Relaxed point defects in TmBiO3 (Ibca)

Each is one defect in a periodic cell, named by the atoms that it adds and removes. Nearby atoms may have rearranged, and its site needn't be the most stable one. Unless it was free, the lattice is the bulk crystal's, which may come from another functional.

One O vacancy (Bi16O47Tm16, charge +2), loosely relaxed in r2SCAN:
79
Lattice="0 10.6791 0 10.6837 0 0 0 0 -10.8995" pbc="T T T"
Bi 2.646 5.005 -10.896
Bi 8.004 0.343 -10.821
Bi 10.634 8.08 -10.604
Bi 5.417 2.689 -10.537
O 3.704 1.276 -9.69
O 1.577 6.704 -9.701
O 7.102 4.06 -9.562
O 9.003 9.453 -9.555
O 6.508 6.934 -9.519
O 4.153 9.053 -9.523
O 9.507 1.608 -9.421
O 9.365 6.553 -9.254
O 1.216 3.808 -9.173
O 1.255 9.554 -9.15
O 6.619 1.204 -9.074
O 4.145 4.129 -9.102
Tm 2.784 2.549 -8.298
Tm 0.233 5.494 -8.275
Tm 5.741 5.334 -8.168
Tm 2.663 8.009 -8.21
Tm 7.983 8.045 -8.2
Tm 4.976 10.646 -8.203
Tm 10.359 0.024 -8.128
Tm 8.053 2.708 -8.114
O 6.535 9.444 -7.258
O 1.329 1.218 -7.171
O 4.094 6.532 -7.19
O 9.432 4.294 -7.145
O 4.182 1.586 -6.882
O 1.181 6.885 -6.877
O 9.514 9.079 -6.857
O 6.537 3.738 -6.825
O 3.642 9.394 -6.78
O 7.02 6.639 -6.747
O 9.238 1.452 -6.507
Bi 5.346 8.024 -5.891
Bi 0.064 2.772 -5.752
Bi 2.69 0.326 -5.472
Bi 7.981 5.019 -5.451
Bi 2.686 5.649 -5.404
Bi 8.003 10.353 -5.378
Bi 10.661 7.995 -5.137
Bi 5.365 2.639 -5.045
O 3.642 4.012 -4.163
O 9.045 6.624 -4.156
O 4.016 6.824 -4.18
O 1.621 9.377 -4.2
O 7.032 1.258 -4.113
O 1.094 1.626 -4.081
O 9.521 3.636 -4.087
O 6.552 9.093 -4.059
O 1.291 6.412 -3.795
O 9.389 9.563 -3.744
O 4.101 1.188 -3.648
O 6.554 4.096 -3.632
Tm 0.359 0.004 -2.756
Tm 2.632 8.006 -2.753
Tm 2.671 2.641 -2.695
Tm 8.006 2.651 -2.7
Tm 4.928 5.292 -2.722
Tm 10.311 5.314 -2.745
Tm 8.001 7.998 -2.729
Tm 5.726 10.669 -2.692
O 6.542 6.532 -1.85
O 4.081 9.441 -1.831
O 9.489 1.21 -1.68
O 1.25 4.166 -1.713
O 1.166 9.053 -1.462
O 6.515 1.609 -1.392
O 4.142 3.725 -1.382
O 9.527 6.927 -1.434
O 1.635 1.274 -1.297
O 9.059 4.034 -1.3
O 3.606 6.577 -1.334
O 7.01 9.369 -1.25
Bi 10.654 2.645 -0.356
Bi 5.331 7.989 -0.392
Bi 2.675 10.302 -0.051
Bi 7.983 5.683 -0.04

One O vacancy (Bi16O47Tm16, charge +1, atomic moments summing to 0.7 μB), loosely relaxed in r2SCAN:
79
Lattice="0 10.6791 0 10.6837 0 0 0 0 -10.8995" pbc="T T T"
Bi 8.003 0.345 -10.856
Bi 2.658 5.004 -10.893
Bi 10.646 8.069 -10.587
Bi 5.383 2.677 -10.532
O 1.584 6.683 -9.685
O 3.662 1.27 -9.638
O 7.046 4.049 -9.61
O 8.987 9.434 -9.57
O 9.508 1.613 -9.477
O 6.51 6.938 -9.509
O 4.158 9.049 -9.508
O 1.2 3.782 -9.252
O 9.376 6.539 -9.218
O 1.25 9.541 -9.164
O 6.6 1.179 -9.11
O 4.127 4.118 -9.092
Tm 0.248 5.454 -8.251
Tm 10.322 0.019 -8.153
Tm 2.749 2.571 -8.249
Tm 5.734 5.334 -8.173
Tm 2.661 8 -8.202
Tm 7.978 8.032 -8.186
Tm 4.963 10.648 -8.188
Tm 8.033 2.682 -8.145
O 1.297 1.193 -7.178
O 9.429 4.237 -7.176
O 4.094 6.526 -7.234
O 6.549 9.466 -7.238
O 4.185 1.585 -6.869
O 1.163 6.893 -6.889
O 9.517 9.061 -6.864
O 6.538 3.737 -6.843
O 3.636 9.387 -6.764
O 9.087 1.333 -6.693
O 7.014 6.63 -6.738
Bi 5.323 8 -5.855
Bi 0.057 2.737 -5.742
Bi 2.69 0.339 -5.456
Bi 8.004 5.01 -5.456
Bi 2.642 5.629 -5.419
Bi 8.006 10.348 -5.433
Bi 10.667 8.016 -5.12
Bi 5.361 2.662 -5.047
O 9.05 6.64 -4.172
O 1.651 9.39 -4.18
O 7.038 1.274 -4.14
O 3.666 4.038 -4.14
O 4.087 6.869 -4.112
O 6.522 9.077 -4.051
O 1.173 1.626 -4.029
O 9.521 3.706 -4.035
O 1.287 6.447 -3.756
O 4.119 1.197 -3.652
O 9.42 9.545 -3.728
O 6.572 4.125 -3.649
Tm 2.659 8.003 -2.751
Tm 0.382 0.009 -2.742
Tm 2.686 2.656 -2.693
Tm 8.018 2.665 -2.709
Tm 4.942 5.317 -2.723
Tm 10.317 5.331 -2.738
Tm 8.005 8.01 -2.742
Tm 5.737 10.674 -2.71
O 6.562 6.536 -1.824
O 4.1 9.458 -1.817
O 9.488 1.212 -1.708
O 1.265 4.182 -1.719
O 6.525 1.619 -1.401
O 4.161 3.743 -1.374
O 9.514 6.942 -1.431
O 1.173 9.057 -1.442
O 1.659 1.28 -1.273
O 9.051 4.042 -1.278
O 3.629 6.6 -1.302
O 7.021 9.381 -1.272
Bi 10.668 2.655 -0.351
Bi 5.336 8 -0.391
Bi 7.984 5.686 -0.037
Bi 2.672 10.306 -0.029

One Tm vacancy (Bi16O48Tm15, charge -3), loosely relaxed in r2SCAN:
79
Lattice="0 10.6791 0 10.6837 0 0 0 0 -10.8995" pbc="T T T"
Bi 8.041 0.371 -10.892
Bi 8.073 5.691 -10.864
Bi 2.602 5.024 -10.831
Bi 5.307 2.759 -10.58
Bi 0.034 8.023 -10.519
O 3.951 1.184 -9.892
O 0.785 4.038 -9.697
O 7.141 4.121 -9.573
O 1.708 6.661 -9.594
O 9.003 9.38 -9.618
O 9.541 1.608 -9.468
O 4.254 4.551 -9.495
O 6.559 6.982 -9.508
O 4.169 9.007 -9.495
O 6.682 1.158 -9.167
O 9.451 6.556 -9.09
O 1.203 9.472 -9.117
Tm 5.025 0.024 -8.258
Tm 8.015 2.671 -8.176
Tm 5.751 5.366 -8.208
Tm 2.673 8.01 -8.175
Tm 8.014 8.01 -8.176
Tm 0.319 5.317 -8.094
Tm 10.279 10.654 -8.143
O 6.578 9.465 -7.258
O 9.347 4.184 -7.181
O 4.144 6.549 -7.236
O 1.091 0.787 -6.854
O 6.488 3.732 -6.883
O 1.176 7.012 -6.856
O 8.886 1.218 -6.78
O 9.471 9.038 -6.842
O 3.638 9.359 -6.756
O 4.561 1.302 -6.652
O 7.026 6.641 -6.732
O 1.39 4.158 -6.454
Bi 0.036 2.579 -5.768
Bi 5.311 7.996 -5.83
Bi 2.742 0.314 -5.519
Bi 7.985 4.969 -5.458
Bi 7.957 10.328 -5.485
Bi 2.634 5.654 -5.438
Bi 5.32 2.637 -5.082
Bi 0.004 8.035 -5.097
O 7.007 1.304 -4.182
O 9.005 6.634 -4.195
O 1.697 9.386 -4.182
O 9.488 3.723 -4.051
O 3.61 4.11 -4.122
O 1.181 1.635 -4.026
O 4.202 6.985 -3.999
O 6.489 9.071 -3.997
O 1.262 6.497 -3.704
O 9.433 9.504 -3.707
O 4.179 1.26 -3.57
O 6.606 4.192 -3.59
Tm 10.295 5.321 -2.758
Tm 0.397 0.007 -2.742
Tm 5.733 0.019 -2.69
Tm 2.673 2.67 -2.724
Tm 8.014 2.67 -2.725
Tm 4.948 5.332 -2.707
Tm 2.673 8.009 -2.725
Tm 8.015 8.009 -2.725
O 9.423 1.149 -1.858
O 1.167 4.08 -1.881
O 6.596 6.515 -1.741
O 4.084 9.52 -1.748
O 9.541 6.949 -1.453
O 6.542 1.617 -1.399
O 4.164 3.706 -1.423
O 1.146 9.035 -1.449
O 1.733 1.23 -1.327
O 9.021 4.035 -1.269
O 3.648 6.633 -1.267
O 7.024 9.384 -1.256
Bi 0.025 2.706 -0.366
Bi 5.341 7.985 -0.352
Bi 2.715 10.368 -0.011

One Tm vacancy (Bi16O48Tm15, charge -2, atomic moments summing to 0.9 μB), loosely relaxed in r2SCAN:
79
Lattice="0 10.6791 0 10.6837 0 0 0 0 -10.8995" pbc="T T T"
Bi 8.04 0.368 -10.881
Bi 2.605 5.03 -10.852
Bi 8.072 5.686 -10.867
Bi 5.315 2.754 -10.584
Bi 0.031 8.021 -10.521
O 3.96 1.183 -9.903
O 0.825 4.035 -9.731
O 7.133 4.114 -9.572
O 1.712 6.654 -9.601
O 9.007 9.383 -9.612
O 9.554 1.612 -9.473
O 4.252 4.555 -9.527
O 6.556 6.985 -9.513
O 4.172 9.017 -9.49
O 6.675 1.161 -9.16
O 9.455 6.553 -9.097
O 1.21 9.473 -9.117
Tm 5.018 0.028 -8.244
Tm 8.015 2.671 -8.175
Tm 5.741 5.369 -8.211
Tm 2.673 8.01 -8.175
Tm 8.014 8.01 -8.175
Tm 0.327 5.312 -8.106
Tm 10.288 10.651 -8.139
O 6.574 9.467 -7.251
O 9.354 4.181 -7.189
O 4.136 6.547 -7.234
O 6.475 3.728 -6.878
O 1.174 7.002 -6.859
O 1.094 0.785 -6.823
O 8.895 1.225 -6.779
O 9.472 9.034 -6.838
O 7.021 6.637 -6.738
O 3.633 9.365 -6.749
O 4.52 1.305 -6.618
O 1.383 4.159 -6.444
Bi 0.028 2.584 -5.766
Bi 5.314 7.998 -5.829
Bi 2.739 0.309 -5.499
Bi 7.988 4.973 -5.469
Bi 7.958 10.333 -5.482
Bi 2.633 5.656 -5.44
Bi 5.329 2.646 -5.075
Bi 10.682 8.035 -5.101
O 7.001 1.308 -4.179
O 9.009 6.636 -4.2
O 1.704 9.392 -4.185
O 9.494 3.722 -4.053
O 3.624 4.101 -4.135
O 1.2 1.628 -4.038
O 4.192 6.972 -4
O 6.489 9.072 -3.998
O 1.266 6.495 -3.708
O 9.436 9.502 -3.707
O 4.17 1.257 -3.586
O 6.6 4.185 -3.596
Tm 10.299 5.327 -2.761
Tm 0.393 0.003 -2.741
Tm 5.73 0.014 -2.687
Tm 2.673 2.67 -2.724
Tm 8.014 2.67 -2.725
Tm 4.953 5.336 -2.71
Tm 2.673 8.009 -2.725
Tm 8.015 8.01 -2.725
O 9.429 1.155 -1.853
O 1.174 4.083 -1.864
O 6.594 6.516 -1.741
O 4.08 9.524 -1.744
O 9.54 6.948 -1.452
O 6.536 1.619 -1.396
O 4.145 3.713 -1.411
O 1.154 9.047 -1.45
O 1.719 1.238 -1.314
O 9.028 4.032 -1.271
O 3.642 6.627 -1.265
O 7.021 9.382 -1.25
Bi 0.017 2.695 -0.374
Bi 5.347 7.986 -0.349
Bi 2.714 10.364 -0.01

One Bi vacancy (Bi15O48Tm16, charge -3), loosely relaxed in r2SCAN:
79
Lattice="0 10.6791 0 10.6837 0 0 0 0 -10.8995" pbc="T T T"
Bi 8.015 0.358 -10.898
Bi 5.309 2.638 -10.513
Bi 0.145 8.128 -10.519
O 3.782 1.374 -9.583
O 7.062 4.071 -9.566
O 1.706 6.61 -9.63
O 8.984 9.422 -9.612
O 9.524 1.604 -9.472
O 1.183 3.729 -9.487
O 6.545 6.934 -9.485
O 4.262 8.963 -9.43
O 6.617 1.171 -9.125
O 4.107 4.212 -9.133
O 9.447 6.524 -9.107
O 1.128 9.353 -8.925
Tm 4.899 10.674 -8.274
Tm 2.69 2.633 -8.229
Tm 8.03 2.672 -8.181
Tm 5.755 5.346 -8.185
Tm 0.391 5.355 -8.184
Tm 2.69 8.045 -8.23
Tm 8.014 8.008 -8.201
Tm 10.302 10.66 -8.171
O 1.249 1.18 -7.208
O 9.452 4.172 -7.209
O 4.127 6.507 -7.179
O 6.57 9.508 -7.214
O 6.532 3.73 -6.851
O 1.194 6.921 -6.852
O 4.153 1.608 -6.835
O 1.688 4.041 -6.756
O 9.468 9.075 -6.843
O 9.032 1.306 -6.712
O 7.019 6.638 -6.726
O 3.667 9.396 -6.748
Bi 0.033 2.674 -5.828
Bi 5.336 8.018 -5.836
Bi 2.676 0.344 -5.454
Bi 8.013 4.995 -5.453
Bi 2.672 5.682 -5.452
Bi 8.01 10.321 -5.451
Bi 5.31 2.672 -5.079
Bi 0.007 8.015 -5.065
O 6.996 1.304 -4.186
O 3.658 4.037 -4.15
O 9.002 6.635 -4.175
O 1.677 9.394 -4.166
O 1.19 1.598 -4.071
O 9.494 3.726 -4.053
O 4.153 6.918 -4.052
O 6.56 9.071 -4.058
O 4.098 1.181 -3.694
O 6.576 4.174 -3.697
O 1.217 6.509 -3.724
O 9.456 9.506 -3.691
Tm 2.654 2.631 -2.679
Tm 7.998 2.67 -2.723
Tm 10.273 5.347 -2.721
Tm 4.951 5.354 -2.719
Tm 2.656 8.045 -2.675
Tm 8.013 8.007 -2.701
Tm 5.726 10.659 -2.73
Tm 0.442 10.668 -2.633
O 4.214 9.355 -1.98
O 9.413 1.169 -1.781
O 1.235 4.205 -1.779
O 6.582 6.517 -1.793
O 1.085 8.961 -1.476
O 6.503 1.606 -1.43
O 4.159 3.726 -1.416
O 9.485 6.935 -1.42
O 1.56 1.371 -1.325
O 8.966 4.071 -1.34
O 3.635 6.607 -1.275
O 7.042 9.42 -1.284
Bi 0.035 2.641 -0.389
Bi 5.199 8.131 -0.389
Bi 2.668 4.978 -0.004
Bi 8.018 5.732 -0.001

One interstitial O atom (Bi16O49Tm16, charge -2), loosely relaxed in r2SCAN:
81
Lattice="0 10.6791 0 10.6837 0 0 0 0 -10.8995" pbc="T T T"
Bi 8.046 0.367 -10.837
Bi 5.349 2.717 -10.553
Bi 10.681 8.059 -10.594
O 3.684 1.359 -9.659
O 7.054 4.079 -9.599
O 1.616 6.742 -9.578
O 9.027 9.401 -9.577
O 9.495 1.624 -9.473
O 1.183 3.786 -9.531
O 6.464 6.923 -9.526
O 4.058 9.143 -9.46
O 1.221 9.649 -9.389
O 4.091 4.249 -9.202
O 9.385 6.477 -9.211
O 6.592 1.211 -9.14
Tm 4.961 0.033 -8.198
Tm 2.696 2.748 -8.208
Tm 0.352 5.351 -8.218
Tm 5.696 5.358 -8.174
Tm 7.95 7.997 -8.221
Tm 8.019 2.679 -8.15
Tm 2.485 8.222 -8.054
Tm 10.382 10.605 -8.059
O 1.209 1.413 -7.343
O 6.542 9.461 -7.329
O 9.436 4.174 -7.235
O 4.059 6.607 -7.22
O 4.167 1.654 -6.917
O 6.472 3.72 -6.885
O 1.081 6.855 -6.853
O 1.712 4.118 -6.782
O 7.01 6.59 -6.791
O 9.291 8.981 -6.824
O 9.079 1.296 -6.692
O 3.831 9.443 -6.688
O 1.156 9.537 -6.712
Bi 0.027 2.735 -5.86
Bi 5.353 8.003 -5.863
Bi 2.486 0.235 -5.62
Bi 2.642 5.711 -5.457
Bi 7.979 5.005 -5.42
Bi 7.948 10.357 -5.45
Bi 0.076 8.181 -5.28
Bi 5.256 2.636 -5.065
O 3.629 4.071 -4.169
O 8.9 6.614 -4.161
O 7.011 1.33 -4.138
O 4.157 6.972 -4.05
O 1.714 9.457 -4.06
O 1.108 1.623 -4.045
O 9.476 3.758 -4.034
O 6.507 9.131 -4.043
O 9.385 9.636 -3.772
O 6.549 4.182 -3.662
O 1.274 6.504 -3.69
O 4.135 1.274 -3.562
Tm 10.281 5.406 -2.777
Tm 8.005 8.048 -2.775
Tm 0.363 0.032 -2.733
Tm 5.733 0.043 -2.709
Tm 2.633 2.675 -2.745
Tm 8.006 2.7 -2.718
Tm 4.924 5.37 -2.741
Tm 2.662 8.021 -2.744
O 1.209 4.203 -1.755
O 6.522 6.608 -1.813
O 4.14 9.467 -1.826
O 9.418 1.204 -1.742
O 9.487 6.995 -1.458
O 6.527 1.654 -1.376
O 4.115 3.78 -1.392
O 1.172 9.083 -1.409
O 1.607 1.332 -1.297
O 9.001 4.092 -1.29
O 3.677 6.661 -1.287
O 7.03 9.413 -1.276
Bi 10.661 2.699 -0.36
Bi 5.332 8.047 -0.404
Bi 2.637 5.067 -0.012
Bi 7.991 5.707 -0.008
Bi 2.699 10.382 -0.038

One interstitial Tm atom (Bi16O48Tm17, charge +3), loosely relaxed in r2SCAN:
81
Lattice="0 10.6791 0 10.6837 0 0 0 0 -10.8995" pbc="T T T"
Bi 2.655 5.01 -10.849
Bi 5.317 2.638 -10.489
Bi 10.643 8.003 -10.542
O 6.991 4.095 -9.77
O 3.593 1.222 -9.607
O 9.632 1.578 -9.593
O 1.576 6.622 -9.626
O 4.072 8.917 -9.598
O 8.972 9.395 -9.62
O 6.496 6.961 -9.503
O 1.165 3.678 -9.429
O 1.205 9.501 -9.203
O 4.132 4.056 -9.063
O 9.442 6.551 -9.064
O 6.558 1.276 -8.949
Tm 8.375 2.981 -8.486
Tm 4.776 10.502 -8.351
Tm 2.685 2.619 -8.155
Tm 5.745 5.324 -8.207
Tm 0.413 5.365 -8.154
Tm 2.62 7.956 -8.224
Tm 8.01 8.002 -8.196
Tm 10.258 10.662 -8.207
O 4.131 6.54 -7.274
O 1.277 1.036 -7.108
O 9.477 4.312 -7.136
O 6.539 9.757 -7.116
O 8.813 1.385 -6.969
O 6.714 3.584 -7.047
O 4.352 1.484 -6.905
Tm 6.61 1.444 -6.772
O 1.218 6.909 -6.829
O 9.461 9.061 -6.841
O 3.55 9.389 -6.843
O 6.976 6.641 -6.728
O 1.668 3.958 -6.63
Bi 5.321 8.011 -5.853
Bi 0.023 2.635 -5.755
Bi 2.697 0.302 -5.492
Bi 8.017 4.984 -5.477
Bi 2.707 5.683 -5.457
Bi 8.247 10.147 -5.235
Bi 0.089 7.916 -5.093
Bi 5.054 2.915 -4.725
O 6.873 1.343 -4.432
O 9.049 6.566 -4.241
O 1.692 9.401 -4.22
O 9.492 3.701 -4.09
O 4.228 6.973 -4.053
O 6.675 9.044 -4.129
O 1.179 1.637 -4.021
O 3.488 4.184 -3.906
O 1.293 6.488 -3.77
O 9.519 9.385 -3.588
O 4.153 1.392 -3.502
O 6.453 4.102 -3.538
Tm 10.325 5.309 -2.759
Tm 5.748 10.666 -2.768
Tm 7.987 2.656 -2.749
Tm 8.056 7.916 -2.722
Tm 2.699 8.025 -2.747
Tm 0.402 10.66 -2.718
Tm 2.591 2.697 -2.574
Tm 4.905 5.403 -2.593
O 4.134 9.503 -1.877
O 9.396 1.122 -1.771
O 1.257 4.257 -1.675
O 6.612 6.496 -1.735
O 6.535 1.562 -1.488
O 9.563 6.903 -1.479
O 8.941 4.06 -1.377
O 1.198 9.047 -1.449
O 7.1 9.403 -1.379
O 4.14 3.757 -1.284
O 1.571 1.282 -1.229
O 3.662 6.678 -1.233
Bi 10.666 2.683 -0.382
Bi 5.356 8.03 -0.39
Bi 8.004 0.319 -0.094
Bi 8.025 5.714 -0.08
Bi 2.605 10.288 -0.057

One interstitial Tm atom (Bi16O48Tm17, charge +2, atomic moments summing to 0.8 μB), loosely relaxed in r2SCAN:
81
Lattice="0 10.6791 0 10.6837 0 0 0 0 -10.8995" pbc="T T T"
Bi 2.655 5.016 -10.852
Bi 5.307 2.643 -10.475
Bi 10.617 7.998 -10.528
O 6.969 4.101 -9.741
O 3.563 1.258 -9.632
O 9.621 1.598 -9.602
O 1.559 6.608 -9.627
O 4.018 8.893 -9.63
O 8.983 9.403 -9.603
O 6.505 6.965 -9.481
O 1.166 3.678 -9.432
O 1.205 9.496 -9.212
O 9.446 6.587 -9.053
O 6.53 1.246 -8.989
O 4.136 4.063 -9.046
Tm 8.326 2.965 -8.463
Tm 4.706 10.491 -8.406
Tm 5.749 5.323 -8.181
Tm 2.613 7.93 -8.217
Tm 10.28 10.677 -8.222
Tm 2.674 2.636 -8.143
Tm 0.398 5.345 -8.139
Tm 7.988 8.072 -8.148
O 4.142 6.547 -7.272
O 6.446 9.656 -7.317
O 9.443 4.307 -7.161
O 1.296 1.043 -7.109
O 8.782 1.351 -7.027
O 6.678 3.491 -7.02
O 4.356 1.449 -6.903
O 3.529 9.383 -6.861
Tm 6.629 1.237 -6.783
O 1.21 6.896 -6.833
O 9.493 9.161 -6.806
O 6.988 6.641 -6.708
O 1.679 3.969 -6.628
Bi 5.403 8.088 -5.84
Bi 0.013 2.566 -5.68
Bi 2.719 0.291 -5.505
Bi 8.013 4.953 -5.485
Bi 2.726 5.692 -5.467
Bi 0.058 7.887 -5.08
Bi 8.583 10.412 -5.079
Bi 5.082 2.923 -4.795
O 6.863 1.398 -4.451
O 9.017 6.522 -4.22
O 1.668 9.395 -4.247
O 9.503 3.703 -4.071
O 6.686 9.122 -4.107
O 1.251 1.69 -4.02
O 4.239 6.992 -4.041
O 3.5 4.198 -3.915
O 1.279 6.489 -3.757
O 6.459 4.118 -3.562
O 4.173 1.401 -3.532
O 9.58 9.239 -3.467
Tm 0.405 -0.001 -2.752
Tm 7.981 2.66 -2.752
Tm 2.697 8.026 -2.766
Tm 5.745 10.666 -2.787
Tm 10.314 5.314 -2.738
Tm 8.008 7.907 -2.746
Tm 2.634 2.71 -2.58
Tm 4.903 5.404 -2.609
O 4.129 9.503 -1.883
O 9.394 1.118 -1.789
O 1.266 4.265 -1.668
O 6.595 6.477 -1.705
O 6.547 1.557 -1.486
O 9.524 6.89 -1.457
O 1.207 9.07 -1.465
O 8.941 4.049 -1.358
O 7.077 9.391 -1.355
O 1.572 1.288 -1.26
O 4.153 3.772 -1.285
O 3.642 6.679 -1.244
Bi 10.666 2.685 -0.386
Bi 5.347 8.022 -0.387
Bi 7.999 0.315 -0.099
Bi 2.581 10.288 -0.095
Bi 8.018 5.723 -0.049

One interstitial Bi atom (Bi17O48Tm16, charge +5), loosely relaxed in r2SCAN:
81
Lattice="0 10.6791 0 10.6837 0 0 0 0 -10.8995" pbc="T T T"
Bi 2.665 5.029 -10.847
Bi 5.291 2.662 -10.56
Bi 10.647 7.984 -10.604
O 6.966 4.1 -9.797
O 3.559 1.202 -9.665
O 9.733 1.681 -9.728
O 0.944 3.635 -9.583
O 1.571 6.616 -9.598
O 3.983 8.919 -9.634
O 9.033 9.356 -9.585
O 6.517 6.916 -9.524
O 9.356 6.355 -9.184
O 1.233 9.537 -9.235
O 6.522 1.156 -9.085
O 3.997 4.138 -9.082
Tm 8.556 3.239 -8.547
Tm 4.715 10.462 -8.353
Tm 2.668 2.576 -8.182
Tm 5.696 5.331 -8.239
Tm 0.407 5.403 -8.15
Tm 2.593 7.961 -8.203
Tm 7.98 8.002 -8.16
Tm 10.296 10.64 -8.201
O 6.452 9.434 -7.39
O 4.115 6.568 -7.259
O 8.918 1.538 -7.225
O 6.78 3.614 -7.208
O 1.242 1.03 -7.037
Bi 6.675 1.483 -6.985
O 4.216 1.555 -7.007
O 9.487 4.449 -7.004
O 1.185 6.935 -6.813
O 9.503 9.075 -6.832
O 3.518 9.402 -6.84
O 1.569 3.918 -6.739
O 6.963 6.573 -6.734
Bi 5.323 7.996 -5.925
Bi 0.029 2.65 -5.72
Bi 2.704 0.313 -5.493
Bi 8.021 5.017 -5.406
Bi 2.71 5.649 -5.44
Bi 0.058 7.965 -5.161
Bi 8.171 10.252 -5.145
Bi 5.258 2.77 -4.61
O 9.033 6.588 -4.244
O 1.66 9.415 -4.233
O 4.124 6.904 -4.099
O 6.671 9.098 -4.129
O 7.135 1.275 -4
O 1.218 1.649 -4.007
O 9.47 3.756 -3.957
O 3.592 4.079 -4.014
O 1.296 6.429 -3.765
O 9.451 9.524 -3.583
O 4.233 1.352 -3.394
O 6.47 4.051 -3.364
Tm 10.363 5.358 -2.751
Tm 2.68 8.022 -2.782
Tm 8.033 7.936 -2.721
Tm 5.809 10.65 -2.658
Tm 0.403 10.664 -2.739
Tm 2.646 2.681 -2.625
Tm 8.025 2.678 -2.6
Tm 4.89 5.414 -2.633
O 6.528 6.606 -1.852
O 4.157 9.426 -1.885
O 9.523 1.227 -1.647
O 1.174 4.09 -1.643
O 9.539 6.922 -1.485
O 1.149 9.039 -1.469
O 6.545 1.573 -1.291
O 4.117 3.776 -1.302
O 7.129 9.406 -1.314
O 3.621 6.653 -1.238
O 1.532 1.365 -1.135
O 9.167 3.961 -1.016
Bi 0.037 2.669 -0.407
Bi 5.321 8.024 -0.433
Bi 8.031 0.293 -0.009
Bi 7.946 5.762 -0.018
Bi 2.603 10.265 -0.026

One interstitial Bi atom (Bi17O48Tm16, charge +3), loosely relaxed in r2SCAN:
81
Lattice="0 10.6791 0 10.6837 0 0 0 0 -10.8995" pbc="T T T"
Bi 2.643 5.03 -10.863
Bi 10.636 8.003 -10.553
Bi 5.292 2.676 -10.536
O 7.02 4.1 -9.782
O 3.569 1.238 -9.688
O 9.64 1.589 -9.605
O 1.571 6.623 -9.624
O 4.023 8.896 -9.625
O 8.996 9.365 -9.592
O 6.478 6.928 -9.51
O 1.072 3.709 -9.415
O 1.186 9.493 -9.183
O 4.07 4.109 -9.057
O 9.416 6.482 -9.142
O 6.556 1.231 -8.997
Tm 8.499 3.106 -8.508
Tm 4.691 10.477 -8.383
Tm 2.65 2.633 -8.184
Tm 5.722 5.32 -8.233
Tm 2.59 7.965 -8.23
Tm 7.969 8.001 -8.18
Tm 10.261 10.647 -8.182
Tm 0.408 5.397 -8.144
O 6.433 9.471 -7.398
O 4.126 6.559 -7.27
O 1.251 1.034 -7.068
O 6.742 3.582 -7.146
O 9.469 4.416 -7.063
O 4.198 1.536 -7.002
O 8.884 1.489 -7.036
Bi 6.606 1.438 -6.884
O 3.512 9.408 -6.864
O 1.216 6.933 -6.817
O 9.442 9.07 -6.823
O 6.961 6.586 -6.722
O 1.628 3.96 -6.649
Bi 5.317 8.01 -5.931
Bi 0.02 2.654 -5.731
Bi 2.7 0.325 -5.512
Bi 2.725 5.664 -5.454
Bi 8.012 4.989 -5.418
Bi 0.071 7.942 -5.141
Bi 8.176 10.219 -5.149
Bi 5.236 2.796 -4.616
O 1.664 9.41 -4.25
O 9.028 6.568 -4.25
O 4.181 6.946 -4.065
O 6.652 9.075 -4.122
O 7.086 1.278 -4.025
O 1.192 1.658 -4.048
O 9.492 3.725 -4.021
O 3.61 4.113 -4
O 1.29 6.482 -3.791
O 9.458 9.455 -3.614
O 4.211 1.366 -3.428
O 6.482 4.068 -3.398
Tm 2.683 8.024 -2.781
Tm 10.351 5.327 -2.736
Tm 8.032 7.916 -2.72
Tm 0.403 10.673 -2.745
Tm 5.795 10.666 -2.664
Tm 2.608 2.705 -2.617
Tm 8.047 2.657 -2.608
Tm 4.896 5.418 -2.612
O 6.576 6.534 -1.795
O 4.116 9.487 -1.849
O 9.426 1.089 -1.702
O 1.3 4.261 -1.716
O 9.557 6.934 -1.5
O 1.165 9.037 -1.49
O 1.639 1.248 -1.324
O 6.531 1.583 -1.319
O 4.14 3.764 -1.299
O 7.109 9.387 -1.342
O 9.075 4.063 -1.239
O 3.633 6.669 -1.244
Bi 0.05 2.658 -0.37
Bi 5.339 8.009 -0.387
Bi 8.016 5.735 -0.064
Bi 2.593 10.276 -0.108
Bi 8.038 0.298 -0.032
